Relaxed structures from a DFT study of Mn in place of Al at the 180° domain wall on (10-10) in wurtzite AlN

They can include metastable forms and reference structures, such as a clean host or a free molecule. Learned potentials proposed many of the starting structures, and made any amorphous part.

The defect with the wall at one place (Al107MnN108, charge -1, net moment 5 μB), relaxed in r2SCAN+rVV10:
216
Lattice="9.9454 0 0 0 9.3111 0 -0.0006 1.5534 24.2525" pbc="T T T"
N 2.715 2.242 0.943
Al 4.635 2.242 0.943
N 7.687 2.242 0.945
Al 9.607 2.242 0.946
N 2.716 5.346 0.946
Al 4.636 5.346 0.946
N 7.686 5.346 0.948
N 2.715 8.45 0.943
Al 4.635 8.45 0.943
N 7.687 8.449 0.945
Al 9.607 8.45 0.947
Al 9.606 5.346 0.953
N 0.245 0.69 1.819
Al 2.132 0.69 1.8
N 5.217 0.69 1.816
Al 7.105 0.69 1.8
N 0.245 3.792 1.821
Al 2.132 3.793 1.801
N 5.217 3.793 1.818
Al 7.104 3.793 1.802
N 0.245 6.899 1.821
Al 2.133 6.898 1.801
N 5.217 6.898 1.818
Al 7.104 6.898 1.802
N 2.723 0.69 3.603
Al 4.62 0.69 3.608
N 7.696 0.69 3.604
Al 9.592 0.691 3.609
N 2.723 3.793 3.603
Al 4.619 3.793 3.609
N 7.696 3.793 3.605
Al 9.592 3.793 3.61
N 2.723 6.898 3.604
Al 4.619 6.898 3.609
N 7.696 6.898 3.605
Al 9.592 6.898 3.61
N 0.237 2.241 4.499
Al 2.133 2.242 4.49
N 5.209 2.242 4.498
Al 7.106 2.242 4.491
N 0.237 5.345 4.498
Al 2.133 5.346 4.489
N 5.21 5.346 4.498
Al 7.106 5.346 4.49
N 5.21 8.45 4.498
N 0.237 8.45 4.498
Al 2.133 8.45 4.489
Al 7.106 8.45 4.49
N 2.731 2.242 6.284
Al 4.619 2.242 6.298
N 7.703 2.242 6.285
Al 9.591 2.242 6.298
N 2.731 5.345 6.283
Al 4.619 5.345 6.297
N 7.704 5.345 6.285
Al 9.591 5.345 6.297
N 2.731 8.45 6.283
Al 4.619 8.45 6.297
N 7.703 8.45 6.285
Al 9.591 8.45 6.297
N 0.229 0.69 7.156
Al 2.148 0.691 7.154
N 5.201 0.69 7.158
Al 7.121 0.691 7.156
N 0.229 3.794 7.156
Al 2.148 3.794 7.154
N 5.201 3.794 7.157
Al 7.121 3.794 7.155
N 0.23 6.898 7.151
Al 2.149 6.898 7.151
N 5.2 6.898 7.155
Al 7.12 6.898 7.153
Al 0.327 0.691 9.039
N 2.247 0.69 9.027
Al 5.3 0.691 9.041
N 7.219 0.691 9.029
Al 0.327 3.794 9.039
N 2.248 3.794 9.027
Al 5.3 3.794 9.041
N 7.219 3.794 9.029
Al 0.328 6.898 9.031
N 2.248 6.898 9.024
Al 5.3 6.898 9.038
N 7.219 6.898 9.026
Al 2.827 2.243 9.899
N 4.715 2.242 9.901
Al 7.801 2.243 9.9
N 9.688 2.243 9.896
Al 2.829 5.347 9.895
N 4.716 5.347 9.899
Al 7.801 5.347 9.897
N 9.688 5.35 9.891
Al 2.828 8.449 9.896
N 4.716 8.449 9.899
Al 7.801 8.449 9.897
N 9.688 8.446 9.891
Al 0.335 2.243 11.703
N 2.232 2.243 11.687
Al 5.313 2.243 11.705
N 7.208 2.243 11.691
N 2.236 5.35 11.684
Al 5.312 5.347 11.702
N 7.205 5.348 11.685
Al 0.341 5.352 11.692
Al 0.341 8.444 11.692
N 2.236 8.446 11.684
Al 5.312 8.449 11.702
N 7.205 8.448 11.685
Al 2.817 3.795 12.589
N 4.716 3.797 12.579
Al 7.799 3.797 12.593
N 9.694 3.81 12.558
Al 2.82 6.898 12.593
N 4.719 6.898 12.586
Al 7.793 6.898 12.59
N 9.692 6.898 12.58
Al 2.817 10.001 12.589
N 4.716 10 12.579
Al 7.799 9.999 12.593
N 9.694 9.986 12.558
Al 0.328 3.791 14.371
N 2.233 3.796 14.371
Al 5.307 3.799 14.38
N 7.192 3.808 14.37
Al 0.331 6.899 14.386
N 2.229 6.898 14.377
Al 5.305 6.898 14.388
N 7.202 6.898 14.375
Al 0.328 10.006 14.371
N 2.233 10.001 14.372
Al 5.306 9.997 14.38
N 7.192 9.988 14.37
N 9.632 2.243 15.118
Al 2.834 2.243 15.277
N 4.737 2.243 15.253
Al 7.785 2.243 15.268
Al 2.812 5.343 15.281
N 4.71 5.348 15.275
Al 7.793 5.346 15.28
N 9.69 5.348 15.271
N 4.71 8.448 15.275
N 9.69 8.449 15.271
Al 2.812 8.454 15.282
Al 7.793 8.451 15.28
Mn 0.341 2.244 17.064
N 2.403 2.243 17.07
Al 5.28 2.243 17.071
N 7.189 2.243 17.069
Al 0.327 5.343 17.08
N 2.234 5.347 17.071
Al 5.306 5.352 17.072
N 7.192 5.356 17.062
N 2.234 8.45 17.071
Al 5.306 8.445 17.072
N 7.192 8.441 17.062
Al 0.327 8.455 17.08
Al 2.836 3.795 17.966
N 4.738 3.813 17.981
Al 7.787 3.802 17.97
N 9.634 3.916 18.046
Al 2.813 6.899 17.965
N 4.711 6.899 17.973
Al 7.804 6.899 17.959
N 9.696 6.899 17.965
N 9.635 9.882 18.045
Al 2.836 10.002 17.966
N 4.738 9.984 17.981
Al 7.787 9.996 17.97
Al 0.327 3.806 19.762
N 2.235 3.799 19.767
Al 5.307 3.798 19.766
N 7.194 3.795 19.779
Al 0.326 6.899 19.758
N 2.229 6.898 19.765
Al 5.308 6.899 19.758
N 7.209 6.899 19.761
Al 0.327 9.991 19.763
N 2.235 9.998 19.767
Al 5.307 9.999 19.766
N 7.194 10.003 19.779
Al 2.819 2.243 20.642
Al 7.8 2.243 20.648
Al 2.821 5.348 20.648
Al 7.805 5.345 20.648
Al 2.821 8.449 20.648
Al 7.805 8.452 20.648
N 4.713 2.243 20.664
N 9.694 2.243 20.67
N 4.718 5.351 20.666
N 9.696 5.357 20.689
N 4.718 8.445 20.667
N 9.696 8.44 20.689
Al 0.34 2.243 22.453
N 2.229 2.243 22.451
Al 5.314 2.243 22.451
N 7.201 2.243 22.455
N 2.232 5.348 22.455
Al 5.315 5.348 22.453
N 7.202 5.349 22.454
Al 0.343 5.351 22.464
Al 0.343 8.447 22.464
N 2.231 8.449 22.456
Al 5.315 8.449 22.454
N 7.202 8.449 22.454
Al 2.814 3.794 23.31
N 4.734 3.795 23.324
Al 7.788 3.796 23.311
N 9.708 3.795 23.331
Al 2.816 6.899 23.314
N 4.735 6.899 23.328
Al 7.79 6.899 23.314
N 9.709 6.899 23.341
Al 2.814 10.003 23.31
N 4.734 10.002 23.324
Al 7.788 10.002 23.311
N 9.708 10.003 23.33

The defect with the wall at one place (Al107MnN108, charge -1, net moment 5 μB), relaxed in r2SCAN+rVV10:
216
Lattice="9.9454 0 0 0 9.3111 0 -0.0006 1.5534 24.2525" pbc="T T T"
N 2.721 2.241 0.934
Al 4.64 2.241 0.946
N 7.692 2.241 0.932
Al 9.612 2.241 0.939
N 2.721 5.345 0.937
Al 4.64 5.345 0.949
N 7.693 5.345 0.935
Al 9.613 5.345 0.947
N 2.721 8.448 0.937
Al 4.64 8.448 0.949
N 7.693 8.449 0.935
Al 9.613 8.449 0.947
N 0.252 0.693 1.799
Al 2.14 0.69 1.805
N 5.224 0.69 1.807
Al 7.112 0.69 1.804
N 0.252 3.789 1.799
Al 2.139 3.792 1.805
N 5.224 3.792 1.807
Al 7.112 3.792 1.804
N 0.252 6.897 1.804
Al 2.139 6.897 1.808
N 5.224 6.897 1.81
Al 7.113 6.897 1.807
N 2.734 0.691 3.593
Al 4.628 0.69 3.61
N 7.704 0.693 3.592
Al 9.599 0.696 3.6
N 2.734 3.791 3.593
Al 4.628 3.793 3.61
N 7.704 3.79 3.592
Al 9.599 3.787 3.6
N 2.732 6.897 3.599
Al 4.627 6.897 3.613
N 7.707 6.897 3.595
Al 9.605 6.897 3.611
N 0.248 2.241 4.488
Al 2.147 2.241 4.499
N 5.221 2.241 4.494
Al 7.12 2.241 4.501
N 0.246 5.33 4.466
Al 2.142 5.342 4.501
N 5.224 5.343 4.487
Al 7.123 5.344 4.497
Al 7.123 8.45 4.497
N 0.246 8.464 4.466
Al 2.142 8.452 4.501
N 5.224 8.451 4.487
N 2.738 2.241 6.283
Al 4.635 2.241 6.296
N 7.71 2.241 6.285
Al 9.609 2.241 6.294
N 2.748 5.331 6.278
Al 4.634 5.34 6.288
N 7.707 5.344 6.28
Al 9.612 5.349 6.279
N 7.706 8.45 6.279
Al 9.612 8.445 6.279
N 2.748 8.462 6.278
Al 4.633 8.454 6.288
N 0.308 6.897 7.027
N 0.25 0.691 7.179
Al 2.147 0.689 7.188
N 5.23 0.691 7.184
Al 7.128 0.686 7.19
N 0.25 3.792 7.179
Al 2.147 3.794 7.188
N 5.23 3.791 7.184
Al 7.128 3.797 7.19
Al 2.155 6.897 7.176
N 5.203 6.897 7.161
Al 7.106 6.897 7.185
N 2.748 0.7 8.97
Al 4.634 0.695 8.98
N 7.706 0.69 8.979
Al 9.613 0.686 8.988
N 2.748 3.784 8.97
Al 4.634 3.788 8.98
N 7.706 3.793 8.979
Al 9.613 3.797 8.988
N 2.751 6.897 8.977
Al 4.661 6.897 8.98
N 7.537 6.897 8.978
Mn 9.598 6.897 8.972
N 0.244 2.241 9.873
Al 2.136 2.242 9.867
N 5.229 2.241 9.881
Al 7.127 2.242 9.873
Al 2.153 5.339 9.878
N 5.202 5.327 9.889
Al 7.104 5.345 9.874
Al 7.104 8.45 9.874
Al 2.153 8.456 9.878
N 5.202 8.467 9.889
N 0.305 5.224 9.954
N 0.306 8.57 9.954
N 2.731 2.242 11.669
Al 4.632 2.242 11.666
N 7.71 2.241 11.673
Al 9.614 2.242 11.667
N 2.746 5.346 11.688
Al 4.633 5.343 11.675
N 7.705 5.341 11.675
Al 9.613 5.334 11.671
N 2.746 8.449 11.688
Al 4.633 8.452 11.675
N 7.705 8.453 11.675
Al 9.613 8.46 11.671
N 0.244 3.783 12.598
Al 2.135 3.795 12.556
N 5.222 3.789 12.575
Al 7.118 3.792 12.557
N 0.246 6.897 12.578
Al 2.14 6.897 12.556
N 5.226 6.897 12.572
Al 7.121 6.897 12.551
N 0.244 10.012 12.598
Al 2.135 10 12.556
N 5.222 10.006 12.575
Al 7.118 10.002 12.557
N 2.738 3.792 14.363
Al 4.625 3.792 14.362
N 7.708 3.792 14.364
Al 9.597 3.79 14.373
N 2.738 6.897 14.364
Al 4.626 6.897 14.359
N 7.711 6.897 14.36
Al 9.6 6.898 14.361
N 2.738 10.003 14.363
Al 4.625 10.003 14.362
N 7.708 10.002 14.364
Al 9.597 10.005 14.373
N 0.231 2.242 15.25
Al 2.15 2.242 15.223
N 5.205 2.242 15.237
Al 7.123 2.242 15.222
N 0.232 5.346 15.239
Al 2.151 5.345 15.22
N 5.206 5.346 15.233
Al 7.125 5.346 15.218
N 0.232 8.449 15.239
Al 2.152 8.45 15.219
N 5.206 8.449 15.233
Al 7.125 8.449 15.218
Al 0.334 2.242 17.114
N 2.254 2.242 17.109
Al 5.304 2.242 17.107
N 7.224 2.242 17.107
Al 0.333 5.346 17.107
N 2.252 5.346 17.106
Al 5.305 5.346 17.104
N 7.224 5.346 17.104
Al 0.333 8.45 17.107
N 2.253 8.45 17.106
Al 5.305 8.45 17.104
N 7.224 8.45 17.104
Al 2.835 3.795 17.963
N 4.723 3.795 17.979
Al 7.807 3.795 17.962
N 9.695 3.795 17.982
Al 2.835 6.898 17.961
N 4.723 6.898 17.977
Al 7.807 6.898 17.961
N 9.695 6.898 17.98
Al 2.835 10.001 17.963
N 4.723 10.001 17.978
Al 7.807 10.001 17.962
N 9.695 10 17.982
Al 0.347 3.795 19.771
N 2.244 3.795 19.766
Al 5.32 3.795 19.77
N 7.216 3.795 19.765
Al 0.348 6.898 19.77
N 2.244 6.898 19.764
Al 5.32 6.898 19.768
N 7.216 6.898 19.764
Al 0.348 10.001 19.771
N 2.244 10.001 19.765
Al 5.32 10.001 19.77
N 7.216 10.001 19.764
Al 2.834 2.242 20.651
N 4.73 2.242 20.659
Al 7.807 2.242 20.65
N 9.703 2.242 20.659
Al 2.834 5.347 20.651
N 4.73 5.347 20.659
Al 7.807 5.347 20.65
N 9.703 5.347 20.659
Al 2.834 8.45 20.652
N 4.73 8.45 20.659
Al 7.806 8.45 20.651
N 9.703 8.449 20.66
N 2.236 2.242 22.445
N 7.208 2.242 22.444
N 2.236 5.347 22.445
N 7.208 5.347 22.444
N 2.236 8.45 22.446
N 7.208 8.45 22.445
Al 0.348 2.242 22.457
Al 5.321 2.242 22.458
Al 0.348 5.347 22.458
Al 5.321 5.347 22.458
Al 0.348 8.45 22.459
Al 5.321 8.45 22.459
Al 2.819 3.795 23.314
N 4.739 3.795 23.316
Al 7.79 3.795 23.312
N 9.71 3.795 23.312
Al 2.819 6.898 23.316
N 4.739 6.898 23.319
Al 7.791 6.898 23.315
N 9.711 6.898 23.317
Al 2.819 10.002 23.316
N 4.739 10.002 23.318
Al 7.791 10.002 23.315
N 9.71 10.002 23.317

The defect with the wall at one place (Al107MnN108, charge -1, net moment 5 μB), relaxed in r2SCAN+rVV10:
216
Lattice="9.9454 0 0 0 9.3111 0 -0.0006 1.5534 24.2525" pbc="T T T"
N 2.713 2.242 0.936
Al 4.632 2.242 0.944
N 7.685 2.242 0.937
Al 9.605 2.241 0.944
N 2.713 5.347 0.936
Al 4.632 5.347 0.944
N 7.685 5.347 0.937
Al 9.605 5.347 0.944
N 2.713 8.45 0.937
Al 4.633 8.45 0.945
N 7.685 8.45 0.937
Al 9.605 8.45 0.946
N 0.243 0.69 1.809
Al 2.13 0.691 1.801
N 5.215 0.691 1.809
Al 7.103 0.69 1.803
N 0.243 3.794 1.804
Al 2.13 3.794 1.799
N 5.215 3.794 1.807
Al 7.103 3.794 1.8
N 0.243 6.898 1.809
Al 2.131 6.898 1.802
N 5.216 6.898 1.809
Al 7.103 6.898 1.803
N 2.722 0.691 3.595
Al 4.619 0.69 3.609
N 7.695 0.69 3.597
Al 9.592 0.69 3.609
N 2.723 3.794 3.592
Al 4.619 3.795 3.606
N 7.694 3.794 3.594
Al 9.59 3.794 3.602
N 2.722 6.898 3.596
Al 4.619 6.898 3.609
N 7.695 6.898 3.597
Al 9.591 6.898 3.609
N 0.236 2.246 4.482
Al 2.132 2.244 4.488
N 5.21 2.244 4.488
Al 7.105 2.243 4.49
N 0.237 5.342 4.482
Al 2.132 5.345 4.488
N 5.21 5.345 4.488
Al 7.106 5.346 4.49
N 0.234 8.45 4.49
Al 2.13 8.45 4.491
N 5.211 8.45 4.49
Al 7.108 8.45 4.495
N 2.734 2.247 6.274
Al 4.619 2.245 6.295
N 7.703 2.244 6.277
Al 9.592 2.246 6.289
N 2.734 5.341 6.274
Al 4.619 5.344 6.295
N 7.703 5.345 6.277
Al 9.592 5.342 6.289
N 2.732 8.45 6.275
Al 4.618 8.45 6.296
N 7.705 8.45 6.284
Al 9.595 8.45 6.306
N 0.241 0.704 7.126
Al 2.151 0.694 7.149
N 5.197 0.693 7.145
N 0.228 3.794 7.149
N 0.241 6.884 7.126
Al 2.151 6.895 7.149
N 5.197 6.896 7.145
Al 7.119 0.693 7.158
Al 2.146 3.794 7.154
N 5.201 3.794 7.153
Al 7.121 3.795 7.157
Al 7.119 6.896 7.158
Al 0.32 0.688 9.021
N 2.249 0.691 9.017
Al 5.292 0.697 9.034
N 7.196 0.706 9.025
Al 0.321 3.795 9.039
N 2.241 3.795 9.026
Al 5.295 3.795 9.041
N 7.215 3.795 9.026
Al 0.32 6.902 9.021
N 2.249 6.898 9.017
Al 5.292 6.893 9.034
N 7.196 6.884 9.025
N 9.623 8.45 9.734
Al 2.816 2.239 9.899
N 4.704 2.246 9.902
Al 7.797 2.241 9.898
N 9.685 2.243 9.896
Al 2.816 5.35 9.898
N 4.704 5.343 9.902
Al 7.797 5.348 9.898
N 9.685 5.346 9.896
Al 2.839 8.45 9.894
N 4.729 8.45 9.88
Al 7.786 8.45 9.883
Al 0.331 2.238 11.708
N 2.234 2.243 11.694
Al 5.309 2.248 11.701
N 7.192 2.253 11.687
Al 0.331 5.35 11.708
N 2.234 5.346 11.694
Al 5.309 5.341 11.701
N 7.191 5.337 11.687
Mn 0.341 8.449 11.686
N 2.402 8.45 11.691
Al 5.282 8.45 11.7
N 7.189 8.45 11.692
Al 2.81 3.795 12.588
N 4.709 3.795 12.596
Al 7.802 3.795 12.582
N 9.695 3.794 12.588
Al 2.833 6.899 12.588
N 4.736 6.881 12.605
Al 7.785 6.892 12.593
Al 2.833 10.002 12.588
N 4.736 10.02 12.604
Al 7.785 10.009 12.593
N 9.634 6.779 12.668
N 9.634 10.12 12.667
Al 0.325 3.795 14.381
N 2.227 3.795 14.388
Al 5.307 3.795 14.381
N 7.207 3.795 14.385
Al 0.327 6.888 14.385
N 2.233 6.895 14.39
Al 5.306 6.896 14.389
N 7.192 6.899 14.403
Al 0.326 10.013 14.384
N 2.233 10.006 14.39
Al 5.306 10.005 14.389
N 7.192 10.002 14.403
Al 2.815 2.244 15.278
N 4.714 2.248 15.29
Al 7.799 2.242 15.277
N 9.692 2.253 15.312
Al 2.815 5.346 15.277
N 4.714 5.342 15.29
Al 7.799 5.349 15.277
N 9.693 5.336 15.312
Al 2.813 8.451 15.272
N 4.711 8.451 15.287
Al 7.794 8.451 15.277
N 9.691 8.45 15.293
Al 0.336 2.247 17.081
N 2.235 2.245 17.083
Al 5.308 2.245 17.071
N 7.205 2.245 17.081
Al 0.336 5.343 17.081
N 2.235 5.346 17.083
Al 5.308 5.346 17.071
N 7.205 5.345 17.081
Al 0.334 8.451 17.071
N 2.232 8.451 17.079
Al 5.307 8.451 17.068
N 7.205 8.451 17.082
Al 2.824 3.795 17.968
N 4.721 3.795 17.977
Al 7.796 3.795 17.968
N 9.693 3.795 17.989
Al 2.823 6.899 17.964
N 4.72 6.899 17.974
Al 7.795 6.899 17.965
N 9.693 6.899 17.979
Al 2.823 10.002 17.964
N 4.72 10.002 17.974
Al 7.795 10.003 17.965
N 9.693 10.002 17.979
Al 0.337 3.795 19.769
N 2.236 3.795 19.768
Al 5.309 3.795 19.762
N 7.207 3.795 19.767
Al 0.336 6.899 19.763
N 2.235 6.899 19.765
Al 5.309 6.899 19.759
N 7.207 6.899 19.765
Al 0.336 10.002 19.763
N 2.235 10.003 19.765
Al 5.309 10.003 19.759
N 7.207 10.003 19.765
Al 2.828 2.243 20.65
Al 7.8 5.348 20.65
Al 2.827 8.451 20.649
Al 7.8 8.451 20.649
N 4.722 2.243 20.66
Al 7.8 2.243 20.65
N 9.695 2.242 20.664
Al 2.827 5.348 20.65
N 4.722 5.348 20.66
N 9.695 5.348 20.664
N 4.722 8.451 20.659
N 9.695 8.451 20.662
N 2.229 2.243 22.447
N 7.201 2.243 22.447
N 2.229 5.348 22.447
N 7.201 5.348 22.447
N 2.229 8.451 22.446
N 7.201 8.451 22.446
Al 0.341 2.243 22.457
Al 5.313 2.243 22.454
Al 0.341 5.348 22.457
Al 5.314 5.348 22.454
Al 0.341 8.451 22.456
Al 5.313 8.451 22.454
Al 2.812 3.795 23.312
N 4.732 3.795 23.318
Al 7.785 3.795 23.312
N 9.704 3.795 23.319
Al 2.812 6.9 23.312
N 4.732 6.9 23.319
Al 7.785 6.9 23.312
N 9.704 6.9 23.32
Al 2.812 10.003 23.313
N 4.732 10.003 23.319
Al 7.785 10.003 23.313
N 9.704 10.003 23.321

The defect with the wall at one place (Al107MnN108, charge -1, net moment 5 μB), relaxed in r2SCAN+rVV10:
216
Lattice="9.9454 0 0 0 9.3111 0 -0.0006 1.5534 24.2525" pbc="T T T"
N 2.711 2.241 0.935
Al 4.631 2.242 0.944
N 7.683 2.242 0.936
Al 9.603 2.241 0.943
N 2.711 5.346 0.935
Al 4.631 5.346 0.944
N 7.683 5.346 0.936
Al 9.603 5.347 0.943
N 2.711 8.449 0.936
Al 4.631 8.449 0.945
N 7.683 8.449 0.937
Al 9.603 8.449 0.945
N 0.241 0.69 1.807
Al 2.129 0.69 1.801
N 5.214 0.69 1.81
Al 7.102 0.69 1.803
N 0.242 3.794 1.802
Al 2.129 3.794 1.799
N 5.214 3.794 1.808
Al 7.101 3.794 1.801
N 0.241 6.897 1.807
Al 2.129 6.898 1.801
N 5.214 6.898 1.81
Al 7.102 6.898 1.803
N 2.721 0.69 3.594
Al 4.616 0.69 3.608
N 7.693 0.69 3.596
Al 9.589 0.691 3.605
N 2.721 3.794 3.591
Al 4.615 3.794 3.606
N 7.692 3.794 3.594
Al 9.587 3.794 3.597
N 2.721 6.898 3.595
Al 4.616 6.898 3.608
N 7.693 6.898 3.596
Al 9.589 6.897 3.606
N 0.235 2.247 4.479
Al 2.133 2.244 4.492
N 5.207 2.243 4.49
Al 7.105 2.243 4.495
N 0.235 5.341 4.479
Al 2.133 5.345 4.492
N 5.207 5.345 4.49
Al 7.105 5.346 4.495
N 0.235 8.45 4.484
Al 2.133 8.45 4.494
N 5.208 8.45 4.491
Al 7.107 8.45 4.498
N 2.724 2.245 6.276
Al 4.621 2.242 6.293
N 7.692 2.245 6.28
Al 9.591 2.249 6.278
N 2.724 5.343 6.276
Al 4.621 5.346 6.293
N 7.692 5.344 6.28
Al 9.591 5.339 6.278
N 2.723 8.45 6.279
Al 4.621 8.45 6.294
N 7.698 8.45 6.283
Al 9.598 8.45 6.29
N 0.236 0.707 7.144
N 0.236 6.881 7.144
Al 2.129 0.693 7.177
N 5.214 0.691 7.174
Al 7.108 0.69 7.184
N 0.235 3.794 7.171
Al 2.131 3.794 7.178
N 5.208 3.794 7.179
Al 7.103 3.794 7.182
Al 2.129 6.895 7.176
N 5.214 6.897 7.174
Al 7.108 6.898 7.184
N 2.742 0.701 8.952
Al 4.621 0.69 8.983
N 7.705 0.694 8.97
Al 9.601 0.693 8.959
N 2.728 3.794 8.965
Al 4.614 3.794 8.985
N 7.703 3.794 8.968
Al 9.593 3.794 8.983
N 2.742 6.888 8.951
Al 4.621 6.899 8.983
N 7.705 6.895 8.97
Al 9.601 6.896 8.959
N 0.276 8.45 9.682
N 0.229 2.244 9.836
Al 2.146 2.237 9.84
N 5.199 2.244 9.842
Al 7.12 2.242 9.848
N 0.229 5.345 9.836
N 5.199 5.345 9.842
Al 7.12 5.346 9.847
Al 2.146 5.352 9.839
Al 2.148 8.45 9.829
N 5.215 8.45 9.833
Al 7.133 8.45 9.862
Al 0.321 2.244 11.73
N 2.248 2.245 11.713
Al 5.293 2.248 11.727
N 7.199 2.253 11.719
Al 0.321 5.345 11.73
N 2.248 5.344 11.713
Al 5.293 5.341 11.727
N 7.199 5.337 11.719
Mn 0.267 8.45 11.729
N 2.418 8.45 11.663
Al 5.248 8.45 11.723
N 7.191 8.45 11.741
Al 2.817 3.795 12.581
N 4.705 3.795 12.6
Al 7.808 3.795 12.58
N 9.69 3.795 12.591
Al 2.83 6.904 12.57
N 4.724 6.88 12.611
Al 7.787 6.887 12.598
Al 2.83 9.997 12.57
N 4.724 10.021 12.611
Al 7.787 10.014 12.598
N 9.629 0.823 12.681
N 9.629 6.766 12.681
Al 0.328 3.795 14.386
N 2.227 3.795 14.386
Al 5.31 3.795 14.387
N 7.208 3.795 14.389
Al 0.33 6.887 14.394
N 2.233 6.897 14.384
Al 5.305 6.896 14.394
N 7.19 6.897 14.41
Al 0.33 10.014 14.393
N 2.233 10.003 14.384
Al 5.305 10.005 14.394
N 7.19 10.003 14.41
Al 2.814 2.243 15.273
N 4.713 2.248 15.291
Al 7.798 2.242 15.28
N 9.693 2.255 15.315
Al 2.814 5.347 15.273
N 4.713 5.341 15.291
Al 7.798 5.348 15.28
N 9.693 5.335 15.315
Al 2.812 8.45 15.269
N 4.71 8.45 15.289
Al 7.791 8.45 15.278
N 9.689 8.45 15.295
Al 0.336 2.248 17.084
N 2.235 2.244 17.081
Al 5.307 2.244 17.072
N 7.204 2.245 17.084
Al 0.336 5.342 17.084
N 2.235 5.346 17.081
Al 5.307 5.345 17.072
N 7.204 5.345 17.084
Al 0.333 8.45 17.072
N 2.231 8.45 17.078
Al 5.307 8.45 17.07
N 7.204 8.45 17.084
Al 2.824 3.795 17.966
N 4.72 3.795 17.978
Al 7.796 3.795 17.969
N 9.693 3.795 17.991
Al 2.822 6.899 17.963
N 4.719 6.899 17.974
Al 7.795 6.898 17.966
N 9.692 6.899 17.98
Al 2.822 10.002 17.963
N 4.719 10.002 17.974
Al 7.795 10.003 17.966
N 9.692 10.002 17.98
Al 0.336 3.795 19.77
N 2.235 3.795 19.767
Al 5.309 3.795 19.762
N 7.206 3.795 19.769
Al 0.335 6.899 19.763
N 2.235 6.899 19.765
Al 5.308 6.899 19.76
N 7.207 6.899 19.767
Al 0.335 10.002 19.763
N 2.235 10.002 19.765
Al 5.308 10.002 19.76
N 7.207 10.003 19.767
Al 2.827 2.243 20.649
Al 2.827 5.348 20.649
Al 2.826 8.451 20.648
Al 7.799 8.451 20.649
N 4.721 2.243 20.66
Al 7.799 2.243 20.651
N 9.694 2.242 20.664
N 4.721 5.348 20.66
Al 7.799 5.347 20.651
N 9.694 5.348 20.664
N 4.721 8.451 20.659
N 9.694 8.451 20.662
N 2.228 2.243 22.446
N 7.2 2.243 22.447
N 2.228 5.347 22.447
N 7.2 5.347 22.447
N 2.228 8.451 22.446
N 7.2 8.451 22.446
Al 0.34 2.243 22.457
Al 5.312 2.243 22.455
Al 0.34 5.348 22.457
Al 5.312 5.347 22.455
Al 0.34 8.451 22.455
Al 5.312 8.451 22.454
Al 2.811 3.795 23.311
N 4.731 3.795 23.319
Al 7.783 3.795 23.312
N 9.703 3.795 23.319
Al 2.811 6.899 23.311
N 4.731 6.899 23.319
Al 7.783 6.899 23.312
N 9.703 6.9 23.319
Al 2.811 10.002 23.312
N 4.731 10.002 23.319
Al 7.783 10.002 23.313
N 9.703 10.002 23.32
